Relaxed structures from a DFT study of these cases:
- an O vacancy with added NH near the interface of amorphous HfO2 on amorphous In2O3
- an O vacancy near the interface of amorphous HfO2 on amorphous In2O3

They can include metastable forms and reference structures, such as a clean host or a free molecule. Learned potentials proposed many of the starting structures, and made any amorphous part.

A periodic cell (HHf40In52NO157), relaxed in HSE06:
251
Lattice="11 0 0 0 11 0 0 0 26.2338" pbc="T T T"
O 10.88 9.496 0.031
Hf 7.727 8.112 0.245
Hf 5.562 5.51 0.344
O 9.528 7.172 0.314
O 5.79 9.457 0.308
O 10.99 4.539 0.403
O 3.863 6.452 0.536
In 9.836 0.23 0.643
O 1.047 0.855 0.579
In 1.787 5.672 0.576
O 7.739 0.845 0.75
O 2.713 3.668 1
O 2.733 9.707 1.111
In 5.729 0.349 1.404
In 0.759 2.899 1.419
In 4.222 8.31 1.367
O 3.784 1.284 1.614
O 6.512 7.123 1.63
O 8.64 9.331 1.708
O 9.903 1.963 1.919
In 10.723 8.325 1.908
In 7.944 2.851 2.036
O 5.576 4.617 2.12
O 1.491 7.22 2.07
In 2.103 0.167 2.452
O 6.116 2.03 2.633
In 4.2 3.085 2.695
O 0.998 4.746 2.9
O 8.291 4.704 3.016
O 0.211 10.165 3.079
O 1.353 1.96 3.3
O 5.64 10.234 3.273
In 6.58 5.917 3.428
O 4.188 7.607 3.357
In 7.472 9.231 3.37
In 10.162 5.341 3.62
In 2.355 6.467 3.78
O 10.062 7.444 3.759
In 10.287 1.466 3.945
O 8.251 2.021 4.111
O 3.486 4.533 4.164
O 7.196 7.575 4.463
O 2.656 10.592 4.524
In 6.337 0.989 4.57
O 4.356 2.04 4.653
In 1.577 3.624 4.653
O 10.435 3.439 4.799
In 4.199 9.089 4.841
In 0.774 9.601 5.041
O 7.866 10.457 4.987
O 2.221 8.063 5.282
O 6.412 5.026 5.403
In 8.299 3.594 5.521
O 1.278 5.602 5.562
In 8.962 7.526 5.64
O 10.689 0.478 5.702
O 9.223 5.499 5.668
In 4.787 3.757 5.802
In 3.191 0.907 6.136
O 6.693 2.409 6.226
O 5.065 10.726 6.18
O 1.816 2.561 6.422
O 10.341 8.914 6.469
O 4.623 7.949 6.617
In 8.978 10.562 6.69
In 10.76 4.961 6.994
In 2.606 6.755 6.977
In 6.017 6.367 7.12
O 4.173 5.249 7.21
O 7.579 7.869 7.17
In 0.32 1.604 7.526
O 4.207 2.389 7.452
O 9.641 3.143 7.451
O 1.868 10.934 7.625
In 5.685 9.374 7.849
In 5.99 1.394 7.864
O 1.557 5.038 8.132
O 7.379 10.777 8.104
O 10.04 6.437 8.315
O 10.104 0.137 8.405
In 2.968 3.645 8.54
O 1.643 7.715 8.528
O 7.255 5.184 8.602
In 0.37 9.323 8.592
O 4.671 10.984 9
In 8.252 7.209 9.081
O 5.952 7.758 9.126
In 8.723 3.549 9.35
O 1.506 2.197 9.35
In 2.633 0.379 9.617
O 6.585 2.389 9.604
In 0.674 6.099 9.682
O 9.553 8.905 9.702
O 10.47 4.378 10.026
In 8.599 10.831 10.028
O 4.049 4.22 10.163
In 6.037 4.482 10.171
O 1.37 9.979 10.432
O 9.287 1.833 10.631
In 5.506 0.869 10.811
O 6.646 10.146 10.977
In 0.425 2.923 11.097
O 7.907 7.373 11.166
In 5.638 8.025 11.166
O 3.569 1.187 11.349
O 7.846 4.312 11.287
O 3.552 7.424 11.258
O 0.45 7.174 11.412
O 1.694 4.75 11.556
O 5.734 5.912 11.694
In 9.685 8.3 11.821
In 1.988 8.602 11.868
In 3.676 5.412 11.97
O 8.986 10.309 12.113
In 8.424 2.702 12.435
O 6.66 1.405 12.459
O 0.952 1.593 12.706
In 7.645 5.944 12.708
O 10.293 3.709 12.874
In 0.231 5.547 12.913
In 3.005 2.275 13.1
O 4.496 3.667 13.107
H 6.213 1.9 13.161
O 5.833 8.595 13.178
In 10.511 0.008 13.309
O 0.199 9.06 13.263
In 7.16 10.214 13.308
O 9.508 6.789 13.362
O 3.117 9.098 13.531
O 9.31 1.591 13.986
O 7.161 3.384 14.128
O 1.658 3.865 14.219
O 3.998 6.059 14.159
O 3.658 1.011 14.595
Hf 0.137 2.651 14.632
O 6.797 5.937 14.577
O 0.8 6.408 14.709
Hf 4.492 8.084 14.721
O 8.754 9.165 14.729
Hf 5.418 4.316 14.822
In 2.261 10.433 14.839
N 6.878 0.336 15.091
O 0.524 0.545 15.11
Hf 10.445 8.008 15.149
Hf 2.437 5.48 15.526
Hf 7.925 2.15 15.604
O 9.707 3.65 15.64
O 1.207 8.825 15.706
O 6.126 8.341 15.841
O 3.618 3.857 15.935
O 3.864 9.742 16.068
Hf 4.989 0.592 16.155
O 5.907 2.625 16.277
O 9.278 6.52 16.285
O 3.319 7.173 16.309
Hf 7.184 6.824 16.437
Hf 8.086 10.089 16.47
O 9.173 0.829 16.582
O 0.907 2.424 16.613
O 5.73 5.358 16.698
O 10.083 9.4 16.926
Hf 9.411 4.713 17.292
Hf 0.098 0.738 17.408
O 1.749 5.037 17.366
Hf 2.271 8.519 17.382
O 8.052 3.219 17.47
O 6.25 10.685 17.499
O 3.69 1.171 17.645
Hf 2.604 3.088 17.653
O 7.848 8.363 17.745
O 1.554 10.41 17.864
Hf 6.262 3.982 17.995
O 0.67 7.477 18.133
O 7.666 5.607 18.245
O 4.418 3.461 18.565
O 10.625 4.427 18.793
Hf 9.916 8.607 18.807
O 8.492 10.362 18.833
O 1.517 1.655 18.96
O 10.106 1.524 19.051
Hf 6.593 9.646 19.125
O 3.195 9.032 19.183
Hf 2.959 0.146 19.353
Hf 1.221 5.806 19.361
O 5.856 7.813 19.388
O 2.151 3.874 19.635
O 3.147 6.274 19.576
O 9.05 7.185 19.919
O 4.988 10.681 19.938
Hf 0.262 2.903 20.131
O 6.164 4.438 20.095
Hf 7.158 6.375 20.227
O 10.516 9.871 20.25
Hf 8.966 0.564 20.443
Hf 4.116 3.643 20.531
Hf 4.035 7.668 20.508
O 7.232 1.768 20.629
O 0.507 7.392 20.65
O 3.7 1.677 20.787
O 7.211 10.211 21.073
O 0.304 4.88 21.183
O 1.951 10.723 21.22
O 8.447 5.107 21.307
O 9.621 2.435 21.353
Hf 5.652 0.743 21.544
O 5.483 6.637 21.512
Hf 0.859 9.07 21.73
Hf 7.453 3.47 21.847
Hf 9.921 6.505 21.843
O 1.119 2.44 21.996
O 3.218 4.689 21.986
O 7.811 7.553 22.031
O 2.793 8.051 22.049
O 5.392 2.828 22.159
O 9.351 0.077 22.39
O 10.023 8.484 22.651
Hf 2.502 1.045 22.81
O 4.282 10.918 22.752
Hf 8.059 9.523 22.898
Hf 1.343 4.42 23.007
O 6.464 4.769 23.207
O 0.691 6.435 23.183
Hf 10.258 1.744 23.286
Hf 6.459 6.794 23.384
O 6.805 0.291 23.539
O 8.236 2.748 23.523
Hf 4.446 4.377 23.631
O 6.16 8.822 23.651
O 0.852 0.565 23.834
O 3.022 2.798 23.824
O 1.149 9.005 23.834
O 9.282 6.23 23.935
O 10.791 3.606 24
O 4.551 6.42 23.981
Hf 2.61 7.288 24.013
O 2.509 5.2 24.501
Hf 5.031 10.288 24.556
Hf 10.472 7.84 24.702
O 8.582 8.969 24.813
O 3.164 0.432 24.884
O 3.504 8.91 24.933
O 9.386 1.085 25.027
Hf 7.46 1.725 25.104
In 9.431 4.657 25.295
O 6.886 6.551 25.416
O 4.991 3.884 25.532
Hf 1.764 10.12 25.53
O 5.505 1.111 25.601
O 1.26 7.313 25.605
In 3.568 2.242 25.886
O 7.887 3.543 26.188
